Relaxed structures: Mg3RhPt2

In Mg3RhPt2, one Mg atom in 24 (next to 4 Pt and 4 Rh) was replaced by Ca, Zn or Cd. All runs used one cell of 48 atoms, in which the atoms and the lattice relaxed.

Mg3RhPt2 (P-3m1), relaxed in HSE06:
{"group": "P-3m1", "cell": {"a": 4.402, "c": 10.775}, "sites": [["Mg", "2c", 0, 0, 0.2471], ["Mg", "2d", "1/3", "2/3", 0.0827], ["Mg", "2d", "1/3", "2/3", 0.5857], ["Pt", "1a", 0, 0, 0], ["Pt", "1b", 0, 0, 0.5], ["Pt", "2d", "1/3", "2/3", 0.3334], ["Rh", "2d", "1/3", "2/3", 0.8329]]}

Ca substituting for Mg (next to 4 Pt and 4 Rh) in Mg3RhPt2 (P-3m1), 1 in 24, relaxed in r2SCAN:
{"group": "P3m1", "cell": {"a": 8.848, "c": 10.825}, "sites": [["Ca", "1a", 0, 0, 0.0824], ["Mg", "1a", 0, 0, 0.5857], ["Mg", "1b", "1/3", "2/3", 0.4145], ["Mg", "1b", "1/3", "2/3", 0.9129], ["Mg", "1c", "2/3", "1/3", 0.2507], ["Mg", "1c", "2/3", "1/3", 0.7527], ["Mg", "3d", 0.167, 0.3341, 0.7508], ["Mg", "3d", 0.1677, 0.3354, 0.2487], ["Mg", "3d", 0.3343, 0.1671, 0.4164], ["Mg", "3d", 0.3356, 0.1678, 0.9164], ["Mg", "3d", 0.5, 0, 0.585], ["Mg", "3d", 0.5002, 0.0005, 0.0829], ["Pt", "1a", 0, 0, 0.341], ["Pt", "1b", "1/3", "2/3", 0.6654], ["Pt", "1c", "2/3", "1/3", 0.0008], ["Pt", "1c", "2/3", "1/3", 0.5015], ["Pt", "3d", 0.0002, 0.5001, 0.3334], ["Pt", "3d", 0.1669, 0.3338, 0.5002], ["Pt", "3d", 0.1722, 0.3443, 0.9969], ["Pt", "3d", 0.3339, 0.167, 0.6674], ["Rh", "1a", 0, 0, 0.826], ["Rh", "1b", "1/3", "2/3", 0.166], ["Rh", "3d", 0.3425, 0.1713, 0.1699], ["Rh", "3d", 0.5002, 0.0003, 0.8322]]}

Ca substituting for Mg (next to 4 Pt and 4 Rh) in Mg3RhPt2 (P-3m1), 1 in 24, relaxed in PBEsol:
{"group": "P3m1", "cell": {"a": 8.822, "c": 10.795}, "sites": [["Ca", "1a", 0, 0, 0.0825], ["Mg", "1a", 0, 0, 0.5858], ["Mg", "1b", "1/3", "2/3", 0.4141], ["Mg", "1b", "1/3", "2/3", 0.9127], ["Mg", "1c", "2/3", "1/3", 0.2508], ["Mg", "1c", "2/3", "1/3", 0.753], ["Mg", "3d", 0.1671, 0.3341, 0.7508], ["Mg", "3d", 0.1674, 0.3348, 0.2483], ["Mg", "3d", 0.3343, 0.1672, 0.4163], ["Mg", "3d", 0.3349, 0.1675, 0.9168], ["Mg", "3d", 0.5, 0.0001, 0.5851], ["Mg", "3d", 0.5002, 0.0004, 0.0829], ["Pt", "1a", 0, 0, 0.3408], ["Pt", "1b", "1/3", "2/3", 0.6649], ["Pt", "1c", "2/3", "1/3", 0.001], ["Pt", "1c", "2/3", "1/3", 0.5016], ["Pt", "3d", 0.0002, 0.5001, 0.3335], ["Pt", "3d", 0.1669, 0.3338, 0.5], ["Pt", "3d", 0.1719, 0.3438, 0.997], ["Pt", "3d", 0.3339, 0.1669, 0.6673], ["Rh", "1a", 0, 0, 0.8264], ["Rh", "1b", "1/3", "2/3", 0.1657], ["Rh", "3d", 0.3422, 0.1711, 0.1698], ["Rh", "3d", 0.5002, 0.0003, 0.8325]]}

Ca substituting for Mg (next to 4 Pt and 4 Rh) in Mg3RhPt2 (P-3m1), 1 in 24, relaxed in HSE06:
{"group": "P3m1", "cell": {"a": 8.846, "c": 10.82}, "sites": [["Ca", "1a", 0, 0, 0.0825], ["Mg", "1a", 0, 0, 0.5863], ["Mg", "1b", "1/3", "2/3", 0.4138], ["Mg", "1b", "1/3", "2/3", 0.9127], ["Mg", "1c", "2/3", "1/3", 0.2502], ["Mg", "1c", "2/3", "1/3", 0.7531], ["Mg", "3d", 0.167, 0.3341, 0.7512], ["Mg", "3d", 0.1677, 0.3354, 0.2482], ["Mg", "3d", 0.3343, 0.1672, 0.4158], ["Mg", "3d", 0.3355, 0.1678, 0.9163], ["Mg", "3d", 0.5, 0, 0.5857], ["Mg", "3d", 0.5002, 0.0005, 0.083], ["Pt", "1a", 0, 0, 0.3418], ["Pt", "1b", "1/3", "2/3", 0.6647], ["Pt", "1c", "2/3", "1/3", 0.0008], ["Pt", "1c", "2/3", "1/3", 0.5015], ["Pt", "3d", 0.0002, 0.5001, 0.3341], ["Pt", "3d", 0.1669, 0.3338, 0.5002], ["Pt", "3d", 0.1723, 0.3446, 0.9969], ["Pt", "3d", 0.3339, 0.1669, 0.6667], ["Rh", "1a", 0, 0, 0.8258], ["Rh", "1b", "1/3", "2/3", 0.1661], ["Rh", "3d", 0.3427, 0.1713, 0.17], ["Rh", "3d", 0.5002, 0.0003, 0.8322]]}

Zn substituting for Mg (next to 4 Pt and 4 Rh) in Mg3RhPt2 (P-3m1), 1 in 24, relaxed in r2SCAN:
{"group": "P3m1", "cell": {"a": 8.793, "c": 10.764}, "sites": [["Mg", "1a", 0, 0, 0.585], ["Mg", "1b", "1/3", "2/3", 0.4152], ["Mg", "1b", "1/3", "2/3", 0.919], ["Mg", "1c", "2/3", "1/3", 0.2463], ["Mg", "1c", "2/3", "1/3", 0.752], ["Mg", "3d", 0, 0.5, 0.0826], ["Mg", "3d", 0.1665, 0.3329, 0.753], ["Mg", "3d", 0.1667, 0.3335, 0.2478], ["Mg", "3d", 0.3329, 0.1665, 0.4143], ["Mg", "3d", 0.3335, 0.1667, 0.9173], ["Mg", "3d", 0.5, 0, 0.5851], ["Pt", "1a", 0, 0, 0.3298], ["Pt", "1b", "1/3", "2/3", 0.668], ["Pt", "1c", "2/3", "1/3", 0.4993], ["Pt", "1c", "2/3", "1/3", 0.9997], ["Pt", "3d", 0.1647, 0.3294, 0.0011], ["Pt", "3d", 0.1666, 0.3332, 0.5001], ["Pt", "3d", 0.3331, 0.1666, 0.6672], ["Pt", "3d", 0.5001, 0.0002, 0.3325], ["Rh", "1a", 0, 0, 0.8366], ["Rh", "1b", "1/3", "2/3", 0.1674], ["Rh", "3d", 0.0002, 0.5001, 0.8332], ["Rh", "3d", 0.3284, 0.1642, 0.1657], ["Zn", "1a", 0, 0, 0.0825]]}

Zn substituting for Mg (next to 4 Pt and 4 Rh) in Mg3RhPt2 (P-3m1), 1 in 24, relaxed in PBEsol:
{"group": "P3m1", "cell": {"a": 8.771, "c": 10.738}, "sites": [["Mg", "1a", 0, 0, 0.5851], ["Mg", "1b", "1/3", "2/3", 0.4153], ["Mg", "1b", "1/3", "2/3", 0.9191], ["Mg", "1c", "2/3", "1/3", 0.2462], ["Mg", "1c", "2/3", "1/3", 0.7519], ["Mg", "3d", 0, 0.5, 0.5852], ["Mg", "3d", 0.0001, 0.5, 0.0826], ["Mg", "3d", 0.1664, 0.3329, 0.7531], ["Mg", "3d", 0.1668, 0.3336, 0.2479], ["Mg", "3d", 0.3328, 0.1664, 0.4141], ["Mg", "3d", 0.3336, 0.1668, 0.9171], ["Pt", "1a", 0, 0, 0.3297], ["Pt", "1b", "1/3", "2/3", 0.6679], ["Pt", "1c", "2/3", "1/3", 0.4991], ["Pt", "1c", "2/3", "1/3", 0.9996], ["Pt", "3d", 0.1644, 0.3289, 0.0013], ["Pt", "3d", 0.1666, 0.3331, 0.5001], ["Pt", "3d", 0.3331, 0.1665, 0.6668], ["Pt", "3d", 0.5001, 0.0003, 0.3328], ["Rh", "1a", 0, 0, 0.837], ["Rh", "1b", "1/3", "2/3", 0.1675], ["Rh", "3d", 0.0003, 0.5001, 0.8332], ["Rh", "3d", 0.328, 0.164, 0.1655], ["Zn", "1a", 0, 0, 0.0826]]}

Zn substituting for Mg (next to 4 Pt and 4 Rh) in Mg3RhPt2 (P-3m1), 1 in 24, relaxed in HSE06:
{"group": "P3m1", "cell": {"a": 8.791, "c": 10.762}, "sites": [["Mg", "1a", 0, 0, 0.5857], ["Mg", "1b", "1/3", "2/3", 0.4144], ["Mg", "1b", "1/3", "2/3", 0.9187], ["Mg", "1c", "2/3", "1/3", 0.2461], ["Mg", "1c", "2/3", "1/3", 0.7527], ["Mg", "3d", 0.0001, 0.5, 0.0826], ["Mg", "3d", 0.1665, 0.3331, 0.7534], ["Mg", "3d", 0.1666, 0.3331, 0.2471], ["Mg", "3d", 0.3331, 0.1665, 0.4138], ["Mg", "3d", 0.3332, 0.1666, 0.9174], ["Mg", "3d", 0.5, 0, 0.5858], ["Pt", "1a", 0, 0, 0.331], ["Pt", "1b", "1/3", "2/3", 0.6672], ["Pt", "1c", "2/3", "1/3", 0.4995], ["Pt", "1c", "2/3", "1/3", 0.9997], ["Pt", "3d", 0.165, 0.33, 0.0009], ["Pt", "3d", 0.1666, 0.3332, 0.5], ["Pt", "3d", 0.3332, 0.1666, 0.6666], ["Pt", "3d", 0.5, 0.0001, 0.3331], ["Rh", "1a", 0, 0, 0.8356], ["Rh", "1b", "1/3", "2/3", 0.1675], ["Rh", "3d", 0.0001, 0.5001, 0.8331], ["Rh", "3d", 0.3297, 0.1648, 0.1661], ["Zn", "1a", 0, 0, 0.0827]]}

Cd substituting for Mg (next to 4 Pt and 4 Rh) in Mg3RhPt2 (P-3m1), 1 in 24, relaxed in r2SCAN:
{"group": "P3m1", "cell": {"a": 8.821, "c": 10.799}, "sites": [["Cd", "1a", 0, 0, 0.0829], ["Mg", "1a", 0, 0, 0.5853], ["Mg", "1b", "1/3", "2/3", 0.4141], ["Mg", "1b", "1/3", "2/3", 0.9154], ["Mg", "1c", "2/3", "1/3", 0.2493], ["Mg", "1c", "2/3", "1/3", 0.7531], ["Mg", "3d", 0.1665, 0.3331, 0.2475], ["Mg", "3d", 0.1669, 0.3337, 0.7514], ["Mg", "3d", 0.3332, 0.1666, 0.9176], ["Mg", "3d", 0.334, 0.167, 0.4158], ["Mg", "3d", 0.5, 0, 0.585], ["Mg", "3d", 0.5001, 0.0002, 0.0827], ["Pt", "1a", 0, 0, 0.3375], ["Pt", "1b", "1/3", "2/3", 0.6659], ["Pt", "1c", "2/3", "1/3", 0.0007], ["Pt", "1c", "2/3", "1/3", 0.5011], ["Pt", "3d", 0, 0.5, 0.3328], ["Pt", "3d", 0.1669, 0.3337, 0.4997], ["Pt", "3d", 0.1694, 0.3388, 0.9983], ["Pt", "3d", 0.3337, 0.1669, 0.6676], ["Rh", "1a", 0, 0, 0.8297], ["Rh", "1b", "1/3", "2/3", 0.1663], ["Rh", "3d", 0.0001, 0.5, 0.8327], ["Rh", "3d", 0.3374, 0.1687, 0.1685]]}

Cd substituting for Mg (next to 4 Pt and 4 Rh) in Mg3RhPt2 (P-3m1), 1 in 24, relaxed in PBEsol:
{"group": "P3m1", "cell": {"a": 8.797, "c": 10.771}, "sites": [["Cd", "1a", 0, 0, 0.083], ["Mg", "1a", 0, 0, 0.5854], ["Mg", "1b", "1/3", "2/3", 0.4139], ["Mg", "1b", "1/3", "2/3", 0.9154], ["Mg", "1c", "2/3", "1/3", 0.2492], ["Mg", "1c", "2/3", "1/3", 0.7532], ["Mg", "3d", 0.1664, 0.3329, 0.2473], ["Mg", "3d", 0.1669, 0.3337, 0.7514], ["Mg", "3d", 0.333, 0.1665, 0.9177], ["Mg", "3d", 0.334, 0.167, 0.4157], ["Mg", "3d", 0.5, 0, 0.5851], ["Mg", "3d", 0.5001, 0.0002, 0.0827], ["Pt", "1a", 0, 0, 0.3373], ["Pt", "1b", "1/3", "2/3", 0.6656], ["Pt", "1c", "2/3", "1/3", 0.0008], ["Pt", "1c", "2/3", "1/3", 0.5012], ["Pt", "3d", 0, 0.5, 0.333], ["Pt", "3d", 0.1668, 0.3337, 0.4997], ["Pt", "3d", 0.1691, 0.3383, 0.9985], ["Pt", "3d", 0.3337, 0.1668, 0.6674], ["Rh", "1a", 0, 0, 0.8301], ["Rh", "1b", "1/3", "2/3", 0.1662], ["Rh", "3d", 0.0001, 0.5, 0.8328], ["Rh", "3d", 0.337, 0.1685, 0.1684]]}

Cd substituting for Mg (next to 4 Pt and 4 Rh) in Mg3RhPt2 (P-3m1), 1 in 24, relaxed in HSE06:
{"group": "P3m1", "cell": {"a": 8.818, "c": 10.796}, "sites": [["Cd", "1a", 0, 0, 0.083], ["Mg", "1a", 0, 0, 0.5859], ["Mg", "1b", "1/3", "2/3", 0.4134], ["Mg", "1b", "1/3", "2/3", 0.9154], ["Mg", "1c", "2/3", "1/3", 0.2488], ["Mg", "1c", "2/3", "1/3", 0.7536], ["Mg", "3d", 0.1664, 0.3328, 0.2468], ["Mg", "3d", 0.1669, 0.3337, 0.7519], ["Mg", "3d", 0.3329, 0.1665, 0.9176], ["Mg", "3d", 0.3341, 0.167, 0.4151], ["Mg", "3d", 0.5, 0, 0.5857], ["Mg", "3d", 0.5001, 0.0002, 0.0828], ["Pt", "1a", 0, 0, 0.3382], ["Pt", "1b", "1/3", "2/3", 0.6653], ["Pt", "1c", "2/3", "1/3", 0.0006], ["Pt", "1c", "2/3", "1/3", 0.5012], ["Pt", "3d", 0.0001, 0.5001, 0.3335], ["Pt", "3d", 0.1669, 0.3337, 0.4997], ["Pt", "3d", 0.1695, 0.3389, 0.9983], ["Pt", "3d", 0.3337, 0.1669, 0.6669], ["Rh", "1a", 0, 0, 0.8292], ["Rh", "1b", "1/3", "2/3", 0.1665], ["Rh", "3d", 0, 0.5, 0.8326], ["Rh", "3d", 0.338, 0.169, 0.1687]]}
